Relaxed structures: I41md NbAs(001) on Fm-3m Au(100)

9 cells of NbAs(001) on 13 of Au(100), with [100] along [015]; the film is strained by +1.2% and +1.2% in the plane and −1.0% along its normal. The learned potential PET-MAD placed the film on the substrate, for up to three pairs of terminations. DFT then relaxed up to 6 Å on each side of the interface, with the rest of the substrate held and the rest of the film rigid, and the same atoms of each slab alone.

The interface (36 As, 78 Au and 36 Nb atoms), relaxed in r2SCAN+rVV10:
150
Lattice="-8.722 -5.8147 0 5.8147 -8.722 0 0 0 35.84" pbc="T T F"
Au -1.451 -13.089 6.848
Au -4.358 -10.182 6.848
Au -1.451 -10.182 6.848
Au 1.456 -10.182 6.848
Au -7.266 -7.274 6.848
Au -4.358 -7.274 6.848
Au -1.451 -7.274 6.848
Au 1.456 -7.274 6.848
Au 4.364 -7.274 6.848
Au -4.358 -4.367 6.848
Au -1.451 -4.367 6.848
Au 1.456 -4.367 6.848
Au -1.451 -1.46 6.848
Au -2.906 -11.637 8.885
Au 0.001 -11.637 8.885
Au -5.814 -8.729 8.885
Au -2.906 -8.729 8.885
Au 0.001 -8.729 8.885
Au 2.908 -8.729 8.885
Au -5.814 -5.822 8.885
Au -2.906 -5.822 8.885
Au 0.001 -5.822 8.885
Au 2.908 -5.822 8.885
Au -2.906 -2.915 8.885
Au 0.001 -2.915 8.885
Au 0.001 -0.007 8.885
Au -1.447 -13.08 10.953
Au -4.354 -10.173 10.953
Au -1.447 -10.173 10.953
Au 1.46 -10.173 10.953
Au -7.262 -7.265 10.953
Au -4.354 -7.265 10.953
Au -1.447 -7.265 10.953
Au 1.46 -7.265 10.953
Au 4.368 -7.265 10.953
Au -4.354 -4.358 10.953
Au -1.447 -4.358 10.953
Au 1.46 -4.358 10.953
Au -1.447 -1.451 10.953
Au -2.911 -14.519 12.989
Au -2.884 -11.595 13.002
Au 0.008 -11.609 13.037
Au -5.782 -8.734 12.984
Au -2.891 -8.724 13.036
Au -0.009 -8.732 13.011
Au 2.896 -8.695 13.019
Au -5.817 -5.79 12.978
Au -2.878 -5.823 12.983
Au 0.01 -5.822 13.007
Au 2.917 -5.83 13.01
Au -2.928 -2.877 12.989
Au 0.005 -2.906 12.971
Au -1.46 -13.099 15.038
Au -7.25 -7.299 14.996
Au -4.389 -7.231 15
Au 4.431 -7.221 15.049
Au -4.306 -4.387 15.012
Au -1.465 -4.29 15.007
Au 1.471 -4.346 15.012
Au -1.45 -1.435 15.008
Au -4.36 -10.209 15.083
Au -1.44 -10.167 15.124
Au 1.449 -10.121 15.105
Au 1.39 -7.281 15.076
Au -1.437 -7.238 15.079
Au 0.063 -11.764 16.956
Au -2.981 -8.612 16.953
Au 3.025 -8.618 17.046
Au -8.639 -5.85 17.101
Au 2.823 -5.893 17.1
Au -0.053 -5.679 17.069
Au -0.003 -2.856 17.1
Au -5.798 -8.825 17.243
Au -5.825 -5.945 17.151
Au -2.85 -5.665 17.186
Au -2.957 -2.748 17.274
Au -2.864 -11.505 17.429
Au -0.02 -8.804 17.496
Nb -7.277 -7.552 19.289
Nb -1.433 -3.861 19.318
Nb -3.456 -13.394 19.432
Nb -5.264 -10.545 19.43
Nb 2.352 -9.57 19.436
Nb 0.531 -6.739 19.44
Nb -4.378 -5.678 19.435
Nb -0.571 -11.422 19.474
Nb -2.331 -8.669 19.483
As -0.997 -1.373 20.247
As -4.83 -8.086 20.29
As -1.921 -6.223 20.311
As -6.825 -5.16 20.295
As 1.005 -4.223 20.251
As -3.89 -3.291 20.301
As -2.93 -11.009 20.436
As 2.903 -7.152 20.371
As 0.022 -9.101 20.46
Nb -8.254 -6.184 22.25
Nb -4.375 -11.999 22.341
Nb -6.302 -9.081 22.254
Nb -3.392 -7.147 22.287
Nb -0.474 -5.203 22.257
Nb -5.343 -4.239 22.284
Nb -2.423 -2.306 22.259
Nb -1.459 -10.057 22.374
Nb 1.463 -8.106 22.351
As 3.883 -8.617 23.246
As -5.827 -6.662 23.227
As 1.93 -5.673 23.248
As -2.905 -4.724 23.229
As -0.001 -2.786 23.223
As -1.947 -12.496 23.256
As 0.981 -10.548 23.257
As -3.896 -9.561 23.255
As -0.971 -7.614 23.258
Nb -2.91 -11.023 25.195
Nb -0.003 -9.085 25.195
Nb -4.848 -8.116 25.195
Nb 2.904 -7.147 25.195
Nb -1.941 -6.178 25.195
Nb -6.787 -5.209 25.195
Nb 0.966 -4.239 25.195
Nb -3.879 -3.27 25.195
Nb -0.972 -1.332 25.195
As -3.394 -13.446 26.148
As -0.486 -11.508 26.148
As -5.332 -10.539 26.148
As 2.421 -9.57 26.148
As -2.425 -8.601 26.148
As -7.27 -7.632 26.148
As 0.483 -6.662 26.148
As -4.363 -5.693 26.148
As -1.455 -3.755 26.148
Nb -1.94 -12.469 28.143
Nb 0.967 -10.531 28.143
Nb -3.879 -9.562 28.143
Nb 3.874 -8.593 28.143
Nb -0.971 -7.624 28.143
Nb -5.817 -6.655 28.143
Nb 1.936 -5.686 28.143
Nb -2.91 -4.716 28.143
Nb -0.002 -2.778 28.143
As -4.367 -11.988 29.054
As -1.459 -10.05 29.054
As -6.305 -9.08 29.054
As 1.448 -8.111 29.054
As -3.397 -7.142 29.054
As -8.243 -6.173 29.054
As -0.49 -5.204 29.054
As -5.336 -4.235 29.054
As -2.428 -2.296 29.054

The strained slab of I41md NbAs(001) alone (36 As and 36 Nb atoms), relaxed in r2SCAN+rVV10:
72
Lattice="-8.722 -5.8147 0 5.8147 -8.722 0 0 0 22.4" pbc="T T F"
Nb -3.4 -13.424 6.498
Nb -0.492 -11.485 6.498
Nb -5.338 -10.516 6.498
Nb 2.415 -9.547 6.498
Nb -2.431 -8.578 6.498
Nb -7.276 -7.609 6.498
Nb 0.477 -6.64 6.498
Nb -4.369 -5.671 6.498
Nb -1.462 -3.732 6.498
As -2.915 -11.001 6.941
As -0.008 -9.063 6.941
As -4.853 -8.094 6.941
As 2.9 -7.125 6.941
As -1.946 -6.155 6.941
As -6.792 -5.186 6.941
As 0.961 -4.217 6.941
As -3.884 -3.248 6.941
As -0.977 -1.31 6.941
Nb -4.364 -11.978 9.007
Nb -1.457 -10.04 9.007
Nb -6.303 -9.071 9.007
Nb 1.45 -8.102 9.007
Nb -3.395 -7.132 9.007
Nb -8.241 -6.163 9.007
Nb -0.488 -5.194 9.007
Nb -5.333 -4.225 9.007
Nb -2.426 -2.287 9.007
As -1.942 -12.462 9.987
As 0.966 -10.524 9.987
As -3.88 -9.555 9.987
As 3.873 -8.585 9.987
As -0.973 -7.616 9.987
As -5.818 -6.647 9.987
As 1.935 -5.678 9.987
As -2.911 -4.709 9.987
As -0.004 -2.771 9.987
Nb -2.91 -11.009 11.954
Nb -0.003 -9.07 11.954
Nb -4.849 -8.101 11.954
Nb 2.904 -7.132 11.954
Nb -1.941 -6.163 11.954
Nb -6.787 -5.194 11.954
Nb 0.966 -4.225 11.954
Nb -3.88 -3.256 11.954
Nb -0.972 -1.317 11.954
As -3.394 -13.431 12.908
As -0.486 -11.493 12.908
As -5.332 -10.524 12.908
As 2.421 -9.555 12.908
As -2.425 -8.586 12.908
As -7.27 -7.617 12.908
As 0.483 -6.648 12.908
As -4.363 -5.678 12.908
As -1.456 -3.74 12.908
Nb -1.941 -12.455 14.902
Nb 0.967 -10.516 14.902
Nb -3.879 -9.547 14.902
Nb 3.874 -8.578 14.902
Nb -0.971 -7.609 14.902
Nb -5.817 -6.64 14.902
Nb 1.936 -5.671 14.902
Nb -2.91 -4.702 14.902
Nb -0.002 -2.763 14.902
As -4.367 -11.973 15.813
As -1.459 -10.035 15.813
As -6.305 -9.066 15.813
As 1.448 -8.097 15.813
As -3.398 -7.127 15.813
As -8.243 -6.158 15.813
As -0.49 -5.189 15.813
As -5.336 -4.22 15.813
As -2.429 -2.282 15.813
